Relaxed surfaces of ZnCu2P3Si2GaS3 (P31)

Miller indices refer to the conventional cell with roughly a = 6.4 Å, c = 18.3 Å. A slab's termination, or an adsorbate's site, needn't be the most stable one. Unless it was free, the lattice is the bulk crystal's, which may come from another functional.

A (10-10) slab (12 Cu, 6 Ga, 18 P, 18 S, 12 Si and 6 Zn atoms), relaxed in r2SCAN+rVV10 with the first 24 atoms held:
72
Lattice="6.4252 0 0 0 18.3554 0 0 0 23.5157" pbc="T T F"
Cu 3.194 0.001 10.805
P 3.173 2.224 10.76
Si 1.086 3.129 10.811
Cu 5.389 6.13 10.83
P 5.441 8.359 10.83
Cu 1.052 12.249 10.803
P 1.026 14.477 10.757
S 5.32 17.499 10.817
S 1.075 5.262 10.869
Ga 3.23 9.253 10.869
S 3.181 11.494 10.881
Si 5.365 15.366 10.855
S 4.257 5.376 12.634
P 0.065 2.303 12.686
Ga 4.242 3.135 12.684
Cu 2.128 6.12 12.716
Si 0.023 9.248 12.669
S 0.002 11.383 12.653
Cu 4.316 12.238 12.684
P 4.365 14.461 12.689
Ga 2.165 15.372 12.653
S 2.2 17.613 12.689
Zn 0.04 18.278 12.684
P 2.099 8.342 12.756
S 1.033 5.339 6.845
S 5.394 17.633 6.794
P 3.407 2.403 7.019
S 3.221 11.336 6.957
P 1.322 14.589 6.974
P 5.392 8.439 7.108
Ga 1.337 3.26 7.525
Ga 5.753 15.582 7.498
Zn 3.51 0.176 7.632
Cu 5.615 6.3 7.621
Si 3.513 9.394 7.609
Cu 1.401 12.464 7.619
Zn 2.039 6.013 8.822
Cu 6.297 18.297 8.831
P 2.046 8.402 8.931
Si 6.341 9.265 8.947
Si 2.074 15.325 8.901
Si 4.236 3.12 8.95
S 4.246 5.272 9.018
S 6.41 11.402 8.96
Zn 4.233 12.217 8.986
P 4.245 14.586 9.027
S 2.049 17.491 9.018
P 6.34 2.214 9.064
S 1.054 5.249 14.547
Zn 5.3 6.084 14.545
P 5.3 8.453 14.49
S 3.182 11.389 14.506
Si 5.307 15.384 14.546
S 5.274 17.539 14.543
P 3.105 2.139 14.622
Si 1.024 3.109 14.606
Si 3.135 9.227 14.606
P 1.024 14.589 14.592
Zn 0.998 12.185 14.692
Cu 3.009 18.138 14.781
Cu 0.291 0.152 15.927
Si 4.549 3.225 15.893
Cu 2.466 6.329 15.882
Cu 4.528 12.497 15.884
Si 2.488 15.712 15.863
Ga 0.362 9.444 16.051
P 0.026 2.304 16.419
P 4.334 14.656 16.391
S 4.28 5.177 16.544
P 2.374 8.455 16.523
S 6.387 11.532 16.659
S 2.07 17.508 16.805

A (10-10) slab (12 Cu, 6 Ga, 18 P, 18 S, 12 Si and 6 Zn atoms), relaxed in r2SCAN+rVV10 with the first 24 atoms held:
72
Lattice="6.4252 0 0 0 18.3554 0 0 0 23.54" pbc="T T F"
P 3.278 2.303 10.836
Ga 1.03 3.135 10.833
S 1.044 5.376 10.784
Si 3.236 9.248 10.819
S 3.214 11.383 10.803
Cu 1.103 12.238 10.833
P 1.152 14.461 10.838
Ga 5.378 15.372 10.802
S 5.413 17.613 10.839
Zn 3.253 18.278 10.833
Cu 5.34 6.12 10.865
P 5.312 8.342 10.906
P 2.109 8.422 12.634
Cu 6.409 0.012 12.721
Si 4.287 3.13 12.719
S 4.311 5.264 12.709
Zn 2.12 6.041 12.657
Si 6.399 9.247 12.688
S 0.03 11.381 12.669
Zn 4.266 12.159 12.726
P 4.251 14.54 12.747
Si 2.115 15.367 12.679
S 2.112 17.501 12.706
P 6.383 2.24 12.767
S 5.277 17.522 6.729
S 1.044 5.26 6.887
P 5.427 8.549 6.917
S 3.192 11.357 6.856
P 3.248 2.401 7.08
P 1.154 14.761 7.096
Cu 3.501 0.233 7.579
Zn 5.546 6.342 7.604
Si 3.545 9.419 7.581
Si 1.352 3.337 7.664
Zn 1.335 12.505 7.666
Si 5.64 15.706 7.664
Cu 6.22 18.14 8.749
Cu 4.167 12.202 8.812
P 6.351 2.169 8.887
Si 4.26 3.097 8.928
Cu 2.067 6.048 8.854
P 4.222 14.497 8.887
P 2.197 8.347 8.976
Ga 6.402 9.248 8.988
S 6.329 11.504 9.025
Si 2.135 15.412 9.001
S 2.071 17.56 8.955
S 4.221 5.25 9.055
P 3.161 2.25 14.484
S 1.019 5.3 14.546
P 5.43 8.363 14.535
P 1.015 14.474 14.469
S 5.259 17.507 14.49
Si 1.055 3.143 14.576
S 3.156 11.522 14.594
Si 5.334 15.344 14.644
Ga 3.218 9.262 14.662
Cu 0.968 12.184 14.681
Cu 3.101 18.336 14.709
Cu 5.268 6.078 14.754
Zn 0.278 0.218 15.896
Si 0.411 9.447 15.945
Cu 4.669 12.488 15.907
Ga 4.582 3.432 15.983
Cu 2.397 6.344 15.957
Ga 2.502 15.557 15.972
P 0.192 2.45 16.485
P 4.522 14.62 16.534
P 2.21 8.463 16.598
S 0.012 11.355 16.641
S 4.273 5.456 16.72
S 2.151 17.614 16.692

A (0001) slab (6 Cu, 3 Ga, 9 P, 9 S, 6 Si and 3 Zn atoms), relaxed in r2SCAN+rVV10 with the first 18 atoms held:
36
Lattice="6.4252 0 0 -3.2126 5.5644 0 0 0 32.4848" pbc="T T F"
S 1.075 3.054 12.32
S -2.114 4.928 12.322
S 4.257 1.289 12.434
Zn 2.12 4.979 13.099
Cu 2.128 1.207 13.178
Cu -1.036 3.093 13.188
P 2.099 1.167 15.4
P -0.984 3.093 15.417
P 2.109 5.002 15.48
Si 0.023 1.254 16.306
Ga 3.23 3.054 16.312
Si -0.026 4.949 16.305
S 0.002 1.27 18.441
S 0.03 4.968 18.439
S 3.181 3.042 18.552
Zn -2.159 4.91 19.217
Cu 4.316 1.239 19.296
Cu 1.052 3.12 19.307
Cu -1.109 3.012 8.274
P 3.183 3.178 9.247
P 0.093 1.256 9.277
P -0.069 4.83 9.277
Ga 4.283 1.248 10.189
Si 1.074 3.077 10.191
Si -2.157 4.926 10.192
P 4.36 1.239 21.518
P 1.035 3.133 21.532
P -2.177 4.911 21.585
Si -1.063 3.094 22.413
Si 2.101 4.944 22.415
Ga 2.193 1.253 22.517
S -1.052 3.239 24.534
S 1.985 4.946 24.537
Cu 3.165 3.08 24.723
S 2.223 1.1 24.795
Zn 0.018 1.262 24.76
